Relaxed structures: Cmcm HfSi2(010) on P63mc AlN(10-10)

7 cells of HfSi2(010) on 6 of AlN(10-10), with [10-2] along [2-42-3]; the film is strained by +2.2% and −2.6% in the plane and +0.4% along its normal. The learned potential PET-MAD placed the film on the substrate, for up to three pairs of terminations. DFT then relaxed up to 6 Å on each side of the interface, with the rest of the substrate held and the rest of the film rigid, and the same atoms of each slab alone.

The interface (84 Al, 28 Hf, 84 N and 56 Si atoms), relaxed in r2SCAN+rVV10:
252
Lattice="6.2031 4.9718 0 -6.2031 9.9436 0 0 0 44.8" pbc="T T F"
N -0.002 3.088 6.521
N 3.1 3.088 6.521
N -3.103 8.06 6.521
N -0.002 8.06 6.521
N 3.1 8.06 6.521
N -0.002 13.032 6.521
Al -0.003 4.838 6.717
Al 3.099 4.838 6.717
Al -3.104 9.81 6.717
Al -0.003 9.81 6.717
Al 3.099 9.81 6.717
Al -0.003 14.782 6.717
Al -1.552 2.504 7.287
Al 1.55 2.504 7.287
N -1.553 5.576 7.35
N 1.548 5.576 7.35
N 4.65 5.576 7.35
Al -4.653 7.476 7.287
Al -1.552 7.476 7.287
Al 1.55 7.476 7.287
N -4.655 10.548 7.35
N -1.553 10.548 7.35
N 1.548 10.548 7.35
Al -1.552 12.448 7.287
N -1.552 3.065 9.16
N 1.55 3.065 9.16
Al -1.552 4.949 9.196
Al 1.55 4.949 9.196
Al 4.651 4.949 9.196
N -4.654 8.037 9.16
N -1.552 8.037 9.16
N 1.55 8.037 9.16
Al -4.654 9.921 9.196
Al -1.552 9.921 9.196
Al 1.55 9.921 9.196
N -1.552 13.008 9.16
N -0.002 0.586 10.046
Al -0.001 2.49 10.043
Al 3.1 2.489 10.043
N -3.103 5.558 10.046
N -0.002 5.558 10.046
N 3.1 5.558 10.046
Al -3.103 7.461 10.043
Al -0.001 7.461 10.043
Al 3.1 7.461 10.043
N -3.103 10.53 10.046
N -0.002 10.53 10.046
Al -0.001 12.433 10.043
N 0 3.066 11.841
N 3.102 3.066 11.841
Al 0 4.963 11.841
Al 3.102 4.963 11.841
N -3.102 8.038 11.841
N 0 8.038 11.841
N 3.102 8.038 11.841
Al -3.102 9.935 11.841
Al 0 9.935 11.841
Al 3.102 9.935 11.841
N 0 13.01 11.841
Al 0 14.907 11.841
Al 1.551 2.478 12.736
N -1.551 5.552 12.736
N 1.551 5.552 12.736
N 4.652 5.552 12.736
Al -1.551 7.449 12.736
Al 1.551 7.449 12.736
Al 4.652 7.449 12.736
N -4.652 10.524 12.736
N -1.551 10.524 12.736
N 1.551 10.524 12.736
Al -1.551 12.421 12.736
Al 1.551 12.421 12.736
N -1.551 3.066 14.527
N 1.551 3.066 14.527
Al -1.551 4.963 14.527
Al 1.551 4.963 14.527
Al 4.652 4.963 14.527
N -4.652 8.038 14.527
N -1.551 8.038 14.527
N 1.551 8.038 14.527
Al -4.652 9.935 14.527
Al -1.551 9.935 14.527
Al 1.551 9.935 14.527
N -1.551 13.01 14.527
N 0 0.58 15.422
Al 0 2.478 15.422
N -3.102 5.552 15.422
N 0 5.552 15.422
N 3.102 5.552 15.422
Al -3.102 7.449 15.422
Al 0 7.449 15.422
Al 3.102 7.449 15.422
N -3.102 10.524 15.422
N 0 10.524 15.422
Al -3.102 12.421 15.422
Al 0 12.421 15.422
N 0 3.066 17.213
N 3.102 3.066 17.213
Al 0 4.963 17.213
Al 3.102 4.963 17.213
N -3.102 8.038 17.213
N 0 8.038 17.213
N 3.102 8.038 17.213
Al -3.102 9.935 17.213
Al 0 9.935 17.213
Al 3.102 9.935 17.213
N 0 13.01 17.213
Al 0 14.907 17.213
Al 1.551 2.478 18.108
N -1.551 5.552 18.108
N 1.551 5.552 18.108
N 4.652 5.552 18.108
Al -1.551 7.449 18.108
Al 1.551 7.449 18.108
Al 4.652 7.449 18.108
N -4.652 10.524 18.108
N -1.551 10.524 18.108
N 1.551 10.524 18.108
Al -1.551 12.421 18.108
Al 1.551 12.421 18.108
N -1.566 3.073 19.894
N 1.548 3.068 19.888
Al -1.565 4.974 19.915
Al 1.54 4.967 19.896
Al 4.648 4.969 19.902
N -4.636 8.034 19.907
N -1.559 8.032 19.909
N 1.54 8.043 19.897
Al -4.639 9.929 19.901
Al -1.542 9.93 19.902
Al 1.561 9.942 19.915
N -1.543 13.013 19.901
N 0.006 0.589 20.778
Al -0.011 2.481 20.763
N -0.001 5.551 20.805
N 3.085 5.57 20.782
Al -3.097 7.441 20.839
Al -0.006 7.446 20.794
Al 3.084 7.463 20.791
N -3.088 10.518 20.808
N 0.005 10.523 20.796
Al -3.104 12.411 20.761
Al 0.018 12.413 20.786
N -3.102 5.542 20.851
N -0.039 3.074 22.544
N 3.07 3.123 22.523
Al -0.077 4.978 22.61
Al 3.046 4.992 22.564
N -0.026 8.039 22.582
N 3.06 7.998 22.604
Al 0.028 9.93 22.604
Al -6.157 9.953 22.566
Al -3.044 9.958 22.626
N 0.058 13.056 22.57
N -3.101 8.06 22.661
Al 3.094 9.915 22.704
Al 1.532 2.538 23.431
N 4.637 5.515 23.395
N -4.612 10.61 23.406
N -1.486 10.686 23.427
Al -1.557 12.59 23.364
N -1.555 5.566 23.533
Al -1.547 7.399 23.511
Al 4.639 7.427 23.466
Al 1.496 7.47 23.544
N 1.527 10.448 23.528
Al 1.533 12.319 23.538
N 1.508 5.509 23.557
Si 1.114 4.424 25.117
Si 4.553 5.058 25.189
Si -4.542 10.551 25.244
Si -1.08 11.143 25.224
Si 3.586 8.395 25.634
Si -0.036 7.805 25.733
Si -3.59 7.154 25.926
Hf -1.354 5.622 26.023
Hf 1.338 9.938 25.996
Hf 3.102 2.868 26.204
Hf 0.363 13.4 26.22
Hf -0.404 2.198 26.265
Hf 2.224 6.368 26.31
Hf -2.246 9.207 26.36
Si -0.007 0.343 28.304
Si 1.346 2.485 28.319
Si -0.892 3.902 28.294
Si 2.673 4.59 28.32
Si -3.115 5.307 28.265
Si 0.418 6.01 28.302
Si 4.001 6.737 28.335
Si -1.768 7.43 28.307
Si 1.755 8.162 28.283
Si -0.44 9.589 28.316
Si -2.688 11.018 28.326
Si 0.879 11.689 28.281
Si -1.358 13.127 28.306
Si -4.027 8.873 28.351
Hf 0.877 4.251 30.428
Hf 4.421 4.961 30.428
Hf -3.554 7.092 30.428
Hf -0.009 7.802 30.428
Hf 3.535 8.512 30.428
Hf -4.44 10.643 30.428
Hf -0.896 11.353 30.428
Si -0.452 2.12 31.194
Si 3.092 2.83 31.194
Si -1.339 5.671 31.194
Si 2.206 6.381 31.194
Si -2.225 9.222 31.194
Si 1.32 9.933 31.194
Si 0.434 13.484 31.194
Si 1.32 2.473 32.748
Si -3.11 5.314 32.748
Si 0.434 6.024 32.748
Si 3.979 6.734 32.748
Si -3.997 8.865 32.748
Si -0.452 9.576 32.748
Si -1.338 13.127 32.748
Hf -0.009 0.343 33.513
Hf -0.895 3.894 33.513
Hf 2.649 4.604 33.513
Hf -1.781 7.445 33.513
Hf 1.763 8.155 33.513
Hf -2.667 10.996 33.513
Hf 0.877 11.707 33.513
Si -0.454 2.121 35.621
Si 3.09 2.832 35.621
Si 0.876 4.252 35.635
Si 4.421 4.962 35.635
Si -1.341 5.673 35.621
Si 2.204 6.383 35.621
Si -3.555 7.093 35.635
Si -0.01 7.803 35.635
Si 3.534 8.513 35.635
Si -2.227 9.224 35.621
Si 1.318 9.934 35.621
Si -4.441 10.644 35.635
Si -0.896 11.354 35.635
Si 0.432 13.486 35.621
Hf 1.32 2.473 37.702
Hf -3.111 5.314 37.702
Hf 0.434 6.025 37.702
Hf 3.978 6.735 37.702
Hf -3.997 8.866 37.702
Hf -0.452 9.576 37.702
Hf -1.339 13.127 37.702
Si -0.008 0.342 38.41
Si -0.894 3.894 38.41
Si 2.651 4.604 38.41
Si -1.78 7.445 38.41
Si 1.765 8.155 38.41
Si -2.666 10.996 38.41
Si 0.879 11.706 38.41

The strained slab of Cmcm HfSi2(010) alone (28 Hf and 56 Si atoms), relaxed in r2SCAN+rVV10:
84
Lattice="6.2031 4.9718 0 -6.2031 9.9436 0 0 0 25.92" pbc="T T F"
Si 0.86 4.238 6.638
Si 4.405 4.949 6.638
Si -3.571 7.079 6.639
Si -0.026 7.79 6.637
Si 3.519 8.5 6.638
Si -4.457 10.631 6.638
Si -0.912 11.341 6.638
Hf -0.469 2.108 7.221
Hf 3.076 2.818 7.221
Hf -1.355 5.659 7.221
Hf 2.189 6.369 7.221
Hf -2.241 9.21 7.221
Hf 1.303 9.92 7.221
Hf 0.417 13.472 7.221
Si -0.026 0.332 9.303
Si 1.303 2.463 9.314
Si -0.912 3.884 9.303
Si 2.633 4.594 9.303
Si -3.127 5.304 9.314
Si 0.417 6.014 9.314
Si 3.962 6.725 9.314
Si -1.798 7.435 9.303
Si 1.746 8.145 9.303
Si -4.014 8.856 9.314
Si -0.469 9.566 9.314
Si -2.684 10.986 9.303
Si 0.86 11.696 9.303
Si -1.355 13.117 9.314
Hf 0.86 4.239 11.42
Hf 4.405 4.949 11.42
Hf -3.571 7.08 11.42
Hf -0.026 7.79 11.42
Hf 3.519 8.5 11.42
Hf -4.457 10.631 11.42
Hf -0.912 11.341 11.42
Si -0.469 2.107 12.186
Si 3.076 2.817 12.186
Si -1.355 5.659 12.186
Si 2.19 6.369 12.186
Si -2.241 9.21 12.186
Si 1.304 9.92 12.186
Si 0.417 13.471 12.186
Si 1.304 2.461 13.739
Si -3.127 5.302 13.739
Si 0.418 6.012 13.739
Si 3.962 6.722 13.739
Si -4.013 8.853 13.739
Si -0.468 9.563 13.739
Si -1.354 13.114 13.739
Hf -0.025 0.33 14.505
Hf -0.912 3.881 14.505
Hf 2.633 4.592 14.505
Hf -1.798 7.433 14.505
Hf 1.747 8.143 14.505
Hf -2.684 10.984 14.505
Hf 0.861 11.694 14.505
Si -0.471 2.109 16.613
Si 3.074 2.819 16.613
Si 0.86 4.239 16.627
Si 4.404 4.949 16.627
Si -1.357 5.66 16.613
Si 2.188 6.37 16.613
Si -3.571 7.08 16.627
Si -0.027 7.79 16.627
Si 3.518 8.501 16.627
Si -2.243 9.212 16.613
Si 1.302 9.922 16.613
Si -4.458 10.631 16.627
Si -0.913 11.342 16.627
Si 0.415 13.473 16.613
Hf 1.304 2.461 18.694
Hf -3.127 5.302 18.694
Hf 0.417 6.012 18.694
Hf 3.962 6.722 18.694
Hf -4.014 8.853 18.694
Hf -0.469 9.564 18.694
Hf -1.355 13.115 18.694
Si -0.024 0.33 19.402
Si -0.91 3.881 19.402
Si 2.635 4.591 19.402
Si -1.796 7.433 19.402
Si 1.748 8.143 19.402
Si -2.682 10.984 19.402
Si 0.862 11.694 19.402

The interface (84 Al, 28 Hf, 84 N and 56 Si atoms), relaxed in r2SCAN+rVV10:
252
Lattice="6.2031 4.9718 0 -6.2031 9.9436 0 0 0 44.8" pbc="T T F"
N -0.002 3.088 6.779
N 3.1 3.088 6.779
N -3.103 8.06 6.779
N -0.002 8.06 6.779
N 3.1 8.06 6.779
N -0.002 13.032 6.779
Al -0.003 4.838 6.975
Al 3.099 4.838 6.975
Al -3.104 9.81 6.975
Al -0.003 9.81 6.975
Al 3.099 9.81 6.975
Al -0.003 14.782 6.975
Al -1.552 2.504 7.545
Al 1.55 2.504 7.545
Al -4.653 7.476 7.545
Al -1.552 7.476 7.545
Al 1.55 7.476 7.545
Al -1.552 12.448 7.545
N -1.553 5.576 7.608
N 1.548 5.576 7.608
N 4.65 5.576 7.608
N -4.655 10.548 7.608
N -1.553 10.548 7.608
N 1.548 10.548 7.608
N -1.552 3.065 9.418
N 1.55 3.065 9.418
N -4.654 8.037 9.418
N -1.552 8.037 9.418
N 1.55 8.037 9.418
N -1.552 13.008 9.418
Al -1.552 4.949 9.454
Al 1.55 4.949 9.454
Al 4.651 4.949 9.454
Al -4.654 9.921 9.454
Al -1.552 9.921 9.454
Al 1.55 9.921 9.454
N -0.002 0.586 10.304
Al -0.001 2.49 10.301
Al 3.1 2.489 10.301
N -3.103 5.558 10.304
N -0.002 5.558 10.304
N 3.1 5.558 10.304
Al -3.103 7.461 10.301
Al -0.001 7.461 10.301
Al 3.1 7.461 10.301
N -3.103 10.53 10.304
N -0.002 10.53 10.304
Al -0.001 12.433 10.301
N 0 3.066 12.099
N 3.102 3.066 12.099
Al 0 4.963 12.099
Al 3.102 4.963 12.099
N -3.102 8.038 12.099
N 0 8.038 12.099
N 3.102 8.038 12.099
Al -3.102 9.935 12.099
Al 0 9.935 12.099
Al 3.102 9.935 12.099
N 0 13.01 12.099
Al 0 14.907 12.099
Al 1.551 2.478 12.994
N -1.551 5.552 12.994
N 1.551 5.552 12.994
N 4.652 5.552 12.994
Al -1.551 7.449 12.994
Al 1.551 7.449 12.994
Al 4.652 7.449 12.994
N -4.652 10.524 12.994
N -1.551 10.524 12.994
N 1.551 10.524 12.994
Al -1.551 12.421 12.994
Al 1.551 12.421 12.994
N -1.551 3.066 14.785
N 1.551 3.066 14.785
Al -1.551 4.963 14.785
Al 1.551 4.963 14.785
Al 4.652 4.963 14.785
N -4.652 8.038 14.785
N -1.551 8.038 14.785
N 1.551 8.038 14.785
Al -4.652 9.935 14.785
Al -1.551 9.935 14.785
Al 1.551 9.935 14.785
N -1.551 13.01 14.785
N 0 0.58 15.68
Al 0 2.478 15.68
N -3.102 5.552 15.68
N 0 5.552 15.68
N 3.102 5.552 15.68
Al -3.102 7.449 15.68
Al 0 7.449 15.68
Al 3.102 7.449 15.68
N -3.102 10.524 15.68
N 0 10.524 15.68
Al -3.102 12.421 15.68
Al 0 12.421 15.68
N 0 3.066 17.471
N 3.102 3.066 17.471
Al 0 4.963 17.471
Al 3.102 4.963 17.471
N -3.102 8.038 17.471
N 0 8.038 17.471
N 3.102 8.038 17.471
Al -3.102 9.935 17.471
Al 0 9.935 17.471
Al 3.102 9.935 17.471
N 0 13.01 17.471
Al 0 14.907 17.471
Al 1.551 2.478 18.366
N -1.551 5.552 18.366
N 1.551 5.552 18.366
N 4.652 5.552 18.366
Al -1.551 7.449 18.366
Al 1.551 7.449 18.366
Al 4.652 7.449 18.366
N -4.652 10.524 18.366
N -1.551 10.524 18.366
N 1.551 10.524 18.366
Al -1.551 12.421 18.366
Al 1.551 12.421 18.366
N -1.554 3.071 20.144
N 1.556 3.073 20.144
N -1.538 8.043 20.149
N 1.542 8.036 20.146
N -1.561 13.005 20.146
Al -1.538 4.966 20.163
Al 1.558 4.967 20.178
Al 4.647 4.958 20.157
N -4.655 8.039 20.154
Al -4.642 9.937 20.164
Al -1.541 9.939 20.179
Al 1.549 9.934 20.163
N -0.002 0.593 21.03
Al 0.002 2.482 21.017
N -3.092 5.564 21.039
Al 3.092 7.442 21.022
Al -3.089 7.454 21.024
Al -0.015 12.411 21.029
Al 3.094 2.488 21.057
N 3.113 5.544 21.108
N 0.008 5.559 21.105
Al 0.003 7.463 21.07
N -3.093 10.53 21.096
N 0.012 10.511 21.117
N 0.029 3.054 22.784
N 3.072 3.079 22.841
Al 6.173 4.986 22.807
N -3.05 8.035 22.799
N 3.042 8.062 22.761
Al 3.079 9.928 22.809
N -0.068 13.056 22.768
Al 0.043 4.915 22.892
Al 3.135 4.98 22.942
N -0.013 8.032 22.869
Al -3.057 9.909 22.894
Al 0.042 9.94 22.962
Al -1.583 2.63 23.698
Al -4.683 7.592 23.661
Al 1.548 2.406 23.78
N -1.576 5.357 23.804
N 4.722 5.716 23.79
Al -1.556 7.348 23.786
Al 1.552 7.489 23.813
N -4.68 10.382 23.756
N -1.524 10.566 23.839
N 1.644 10.67 23.753
Al -1.569 12.487 23.778
N 1.566 5.563 23.852
Si -1.784 4.734 25.589
Si 1.725 5.12 25.628
Si 5.21 5.734 25.608
Si -4.921 9.735 25.56
Si 1.898 10.935 25.62
Si -1.554 10.242 25.657
Si 0.341 3.095 25.889
Si 3.905 3.742 25.93
Si 3.013 7.651 25.89
Si -2.83 8.142 25.969
Si 0.704 8.881 26.031
Si 0.089 12.586 25.967
Si -0.621 6.952 26.09
Si -3.548 11.696 26.119
Hf -0.067 5.025 27.83
Hf 3.482 5.754 27.809
Hf 2.58 9.306 27.944
Hf 0.828 1.481 28.028
Hf -4.501 7.867 28.124
Hf -1.003 8.563 28.121
Hf -1.807 12.111 28.074
Si -1.402 2.905 28.687
Si 2.154 3.644 28.738
Si 1.262 7.137 28.735
Si -2.285 6.41 28.777
Si -3.187 10.016 28.801
Si 0.382 10.692 28.776
Si -0.519 14.293 28.753
Si 0.367 3.262 30.272
Si 3.914 3.976 30.314
Si -0.503 6.783 30.309
Si 3.046 7.502 30.263
Si 2.153 11.055 30.348
Si -4.959 9.65 30.354
Si -1.393 10.351 30.366
Hf -1.841 4.67 31.076
Hf 1.703 5.38 31.076
Hf 5.248 6.091 31.076
Hf -2.727 8.221 31.076
Hf 0.817 8.932 31.076
Hf -3.614 11.773 31.076
Hf -0.069 12.483 31.076
Si 0.817 1.475 33.187
Si -1.398 2.894 33.177
Si 2.146 3.604 33.177
Si -0.069 5.027 33.187
Si 3.475 5.737 33.187
Si -2.284 6.445 33.177
Si 1.26 7.155 33.177
Si -4.5 7.868 33.187
Si -0.956 8.578 33.187
Si 2.589 9.288 33.187
Si -3.171 9.997 33.177
Si 0.374 10.707 33.177
Si -1.842 12.129 33.187
Si -0.512 14.258 33.177
Hf 0.374 3.248 35.257
Hf 3.918 3.959 35.257
Hf -0.513 6.8 35.257
Hf 3.032 7.51 35.257
Hf -4.944 9.641 35.257
Hf -1.399 10.351 35.257
Hf 2.146 11.061 35.257
Si -1.843 4.669 36.107
Si 1.702 5.379 36.107
Si 5.247 6.089 36.107
Si -2.729 8.22 36.107
Si 0.816 8.931 36.107
Si -3.615 11.772 36.107
Si -0.07 12.482 36.107
Si 0.812 1.475 37.88
Si -0.074 5.026 37.88
Si 3.471 5.737 37.88
Si -4.505 7.867 37.88
Si -0.96 8.578 37.88
Si 2.585 9.288 37.88
Si -1.846 12.129 37.88
Hf -1.404 2.896 38.107
Hf 2.141 3.606 38.107
Hf -2.29 6.447 38.107
Hf 1.255 7.157 38.107
Hf -3.176 9.998 38.107
Hf 0.369 10.708 38.107
Hf -0.517 14.26 38.107

The strained slab of Cmcm HfSi2(010) alone (28 Hf and 56 Si atoms), relaxed in r2SCAN+rVV10:
84
Lattice="6.2031 4.9718 0 -6.2031 9.9436 0 0 0 25.6" pbc="T T F"
Si -1.79 4.637 6.624
Si 1.752 5.35 6.62
Si 5.303 6.058 6.62
Si -0.468 6.77 6.65
Si -2.675 8.19 6.619
Si 0.873 8.897 6.621
Si -3.559 11.739 6.624
Si -0.019 12.451 6.622
Si 0.421 3.221 6.654
Si 3.964 3.93 6.651
Si 3.075 7.484 6.65
Si -4.898 9.615 6.65
Si -1.351 10.326 6.652
Si 2.193 11.033 6.652
Hf 0.866 1.444 8.858
Hf -0.02 4.995 8.858
Hf 3.524 5.705 8.854
Hf -4.451 7.836 8.856
Hf -0.906 8.546 8.855
Hf 2.638 9.257 8.858
Hf -1.793 12.098 8.858
Si -1.35 2.864 9.505
Si 2.195 3.575 9.505
Si -2.236 6.416 9.505
Si 1.309 7.126 9.505
Si -3.122 9.966 9.505
Si 0.423 10.677 9.505
Si -0.463 14.229 9.505
Si 0.424 3.22 11.083
Si 3.968 3.93 11.083
Si -0.463 6.771 11.083
Si 3.082 7.481 11.083
Si -4.894 9.612 11.083
Si -1.349 10.322 11.083
Si 2.196 11.032 11.083
Hf -1.792 4.64 11.867
Hf 1.753 5.35 11.867
Hf 5.297 6.06 11.867
Hf -2.678 8.191 11.867
Hf 0.867 8.902 11.867
Hf -3.564 11.743 11.867
Hf -0.02 12.453 11.867
Si 0.866 1.445 13.978
Si -1.349 2.864 13.968
Si 2.196 3.574 13.968
Si -0.02 4.997 13.978
Si 3.525 5.707 13.978
Si -2.235 6.415 13.968
Si 1.309 7.125 13.968
Si -4.451 7.838 13.978
Si -0.906 8.548 13.978
Si 2.638 9.258 13.978
Si -3.121 9.966 13.968
Si 0.423 10.677 13.968
Si -1.793 12.099 13.978
Si -0.463 14.228 13.968
Hf 0.423 3.218 16.048
Hf 3.967 3.929 16.048
Hf -0.463 6.77 16.048
Hf 3.081 7.48 16.048
Hf -4.894 9.611 16.048
Hf -1.35 10.321 16.048
Hf 2.195 11.031 16.048
Si -1.793 4.639 16.898
Si 1.751 5.349 16.898
Si 5.296 6.059 16.898
Si -2.68 8.19 16.898
Si 0.865 8.9 16.898
Si -3.566 11.741 16.898
Si -0.021 12.452 16.898
Si 0.862 1.445 18.672
Si -0.025 4.996 18.672
Si 3.52 5.706 18.672
Si -4.455 7.837 18.672
Si -0.911 8.547 18.672
Si 2.634 9.258 18.672
Si -1.797 12.099 18.672
Hf -1.354 2.865 18.898
Hf 2.19 3.576 18.898
Hf -2.241 6.417 18.898
Hf 1.304 7.127 18.898
Hf -3.127 9.968 18.898
Hf 0.418 10.678 18.898
Hf -0.468 14.23 18.898

The interface (84 Al, 28 Hf, 84 N and 56 Si atoms), relaxed in r2SCAN+rVV10:
252
Lattice="6.2031 4.9718 0 -6.2031 9.9436 0 0 0 44.8" pbc="T T F"
N -0.002 3.088 6.686
N 3.1 3.088 6.686
N -3.103 8.06 6.686
N -0.002 8.06 6.686
N 3.1 8.06 6.686
N -0.002 13.032 6.686
Al -0.003 4.838 6.882
Al 3.099 4.838 6.882
Al -3.104 9.81 6.882
Al -0.003 9.81 6.882
Al 3.099 9.81 6.882
Al -0.003 14.782 6.882
Al -1.552 2.504 7.452
Al 1.55 2.504 7.452
N -1.553 5.576 7.515
N 1.548 5.576 7.515
N 4.65 5.576 7.515
Al -4.653 7.476 7.452
Al -1.552 7.476 7.452
Al 1.55 7.476 7.452
N -4.655 10.548 7.515
N -1.553 10.548 7.515
N 1.548 10.548 7.515
Al -1.552 12.448 7.452
N -1.552 3.065 9.325
N 1.55 3.065 9.325
N -4.654 8.037 9.325
N -1.552 8.037 9.325
N 1.55 8.037 9.325
N -1.552 13.008 9.325
Al -1.552 4.949 9.361
Al 1.55 4.949 9.361
Al 4.651 4.949 9.361
Al -4.654 9.921 9.361
Al -1.552 9.921 9.361
Al 1.55 9.921 9.361
N -0.002 0.586 10.211
Al -0.001 2.49 10.207
Al 3.1 2.489 10.207
N -3.103 5.558 10.211
N -0.002 5.558 10.211
N 3.1 5.558 10.211
Al -3.103 7.461 10.207
Al -0.001 7.461 10.207
Al 3.1 7.461 10.207
N -3.103 10.53 10.211
N -0.002 10.53 10.211
Al -0.001 12.433 10.207
N 0 3.066 12.006
N 3.102 3.066 12.006
Al 0 4.963 12.006
Al 3.102 4.963 12.006
N -3.102 8.038 12.006
N 0 8.038 12.006
N 3.102 8.038 12.006
Al -3.102 9.935 12.006
Al 0 9.935 12.006
Al 3.102 9.935 12.006
N 0 13.01 12.006
Al 0 14.907 12.006
Al 1.551 2.478 12.901
N -1.551 5.552 12.901
N 1.551 5.552 12.901
N 4.652 5.552 12.901
Al -1.551 7.449 12.901
Al 1.551 7.449 12.901
Al 4.652 7.449 12.901
N -4.652 10.524 12.901
N -1.551 10.524 12.901
N 1.551 10.524 12.901
Al -1.551 12.421 12.901
Al 1.551 12.421 12.901
N -1.551 3.066 14.692
N 1.551 3.066 14.692
Al -1.551 4.963 14.692
Al 1.551 4.963 14.692
Al 4.652 4.963 14.692
N -4.652 8.038 14.692
N -1.551 8.038 14.692
N 1.551 8.038 14.692
Al -4.652 9.935 14.692
Al -1.551 9.935 14.692
Al 1.551 9.935 14.692
N -1.551 13.01 14.692
N 0 0.58 15.587
Al 0 2.478 15.587
N -3.102 5.552 15.587
N 0 5.552 15.587
N 3.102 5.552 15.587
Al -3.102 7.449 15.587
Al 0 7.449 15.587
Al 3.102 7.449 15.587
N -3.102 10.524 15.587
N 0 10.524 15.587
Al -3.102 12.421 15.587
Al 0 12.421 15.587
N 0 3.066 17.378
N 3.102 3.066 17.378
Al 0 4.963 17.378
Al 3.102 4.963 17.378
N -3.102 8.038 17.378
N 0 8.038 17.378
N 3.102 8.038 17.378
Al -3.102 9.935 17.378
Al 0 9.935 17.378
Al 3.102 9.935 17.378
N 0 13.01 17.378
Al 0 14.907 17.378
Al 1.551 2.478 18.273
N -1.551 5.552 18.273
N 1.551 5.552 18.273
N 4.652 5.552 18.273
Al -1.551 7.449 18.273
Al 1.551 7.449 18.273
Al 4.652 7.449 18.273
N -4.652 10.524 18.273
N -1.551 10.524 18.273
N 1.551 10.524 18.273
Al -1.551 12.421 18.273
Al 1.551 12.421 18.273
N -1.542 8.04 20.049
N -1.533 3.062 20.08
N 1.531 3.069 20.08
Al -1.538 4.96 20.084
Al 1.54 4.969 20.08
Al 4.639 4.977 20.069
N -4.658 8.048 20.052
N 1.573 8.034 20.061
Al -4.662 9.947 20.06
Al -1.546 9.938 20.062
Al 1.572 9.931 20.073
N -1.571 13.02 20.063
Al -3.098 7.44 20.911
Al 0.013 7.444 20.93
N -3.108 10.536 20.941
N 0.011 10.542 20.928
Al -0.013 12.414 20.912
N -0.005 0.589 20.968
Al -0.001 2.492 21.024
Al 3.08 2.479 20.959
N -0.002 5.542 21.013
N 3.091 5.546 20.962
N -3.082 5.557 20.981
Al 3.122 7.448 20.973
N -3.106 8.076 22.663
N 0.034 8.163 22.657
Al -3.148 9.935 22.716
Al 0.049 10.023 22.737
N -0.046 12.946 22.709
Al -0.087 14.835 22.726
N 3.019 3.005 22.787
Al 3.041 4.94 22.78
Al -2.987 5.041 22.83
N 3.18 8.115 22.759
N -0.004 3.069 22.91
Al 0.046 5.017 22.89
Al -1.528 7.649 23.526
Al 1.553 7.551 23.508
N 4.596 5.4 23.61
N 1.598 5.733 23.62
Al -4.642 7.514 23.556
N -1.573 10.476 23.595
N 1.612 10.61 23.632
Al -1.585 12.372 23.627
N -1.468 5.775 23.724
Al 4.619 7.279 23.717
N -4.721 10.344 23.655
Al 1.54 2.308 23.762
Hf -5.186 9.574 25.68
Hf -1.691 10.154 25.69
Hf -0.941 6.294 25.832
Hf 1.736 10.702 25.761
Hf 3.615 3.813 25.976
Si 0.421 8.481 26.022
Hf -0.03 3.018 26.148
Hf 2.716 7.109 26.07
Si -3.066 7.942 26.148
Si -0.355 12.34 26.271
Si -3.91 11.632 26.488
Si 4.978 5.824 26.638
Si -2.271 4.321 26.659
Si 1.334 5.069 26.664
Si -1.287 8.277 27.867
Si 1.404 12.589 27.907
Si 2.065 8.977 28.002
Si -2.091 11.879 27.99
Si 0.552 1.179 28.13
Si -0.45 4.739 28.215
Si 3.158 5.432 28.189
Hf 1.828 3.31 28.921
Hf -2.655 6.166 28.9
Hf 0.894 6.859 28.936
Hf 4.441 7.58 28.936
Hf -3.461 9.712 28.895
Hf 0.023 10.443 28.921
Hf -0.813 13.978 28.921
Si 0.036 2.969 31.016
Si 3.581 3.679 31.016
Si -2.179 4.387 31.006
Si 1.366 5.098 31.006
Si 4.911 5.808 31.006
Si -0.85 6.52 31.016
Si 2.695 7.23 31.016
Si -3.065 7.939 31.006
Si 0.48 8.649 31.006
Si -5.281 9.361 31.016
Si -1.736 10.071 31.016
Si 1.809 10.782 31.016
Si -3.951 11.49 31.006
Si -0.406 12.2 31.006
Hf 0.479 1.194 33.117
Hf -0.407 4.745 33.117
Hf 3.138 5.455 33.117
Hf -1.293 8.296 33.117
Hf 2.252 9.007 33.117
Hf -2.179 11.848 33.117
Hf 1.366 12.558 33.117
Si 1.809 3.324 33.882
Si -2.622 6.165 33.882
Si 0.923 6.875 33.882
Si 4.467 7.585 33.882
Si -3.508 9.716 33.882
Si 0.037 10.427 33.882
Si -0.85 13.978 33.882
Si 0.037 2.966 35.456
Si 3.582 3.677 35.456
Si -0.849 6.518 35.456
Si 2.696 7.228 35.456
Si -5.28 9.359 35.456
Si -1.735 10.069 35.456
Si 1.809 10.779 35.456
Hf -2.179 4.388 36.127
Hf 1.366 5.098 36.127
Hf 4.911 5.808 36.127
Hf -3.065 7.939 36.127
Hf 0.48 8.649 36.127
Hf -3.951 11.49 36.127
Hf -0.406 12.2 36.127
Si 0.479 1.193 38.286
Si 1.805 3.328 38.272
Si -0.408 4.745 38.286
Si 3.137 5.455 38.286
Si -2.625 6.169 38.272
Si 0.919 6.879 38.272
Si 4.464 7.589 38.272
Si -1.294 8.296 38.286
Si 2.251 9.006 38.286
Si -3.512 9.72 38.272
Si 0.033 10.43 38.272
Si -2.18 11.847 38.286
Si 1.365 12.557 38.286
Si -0.853 13.982 38.272
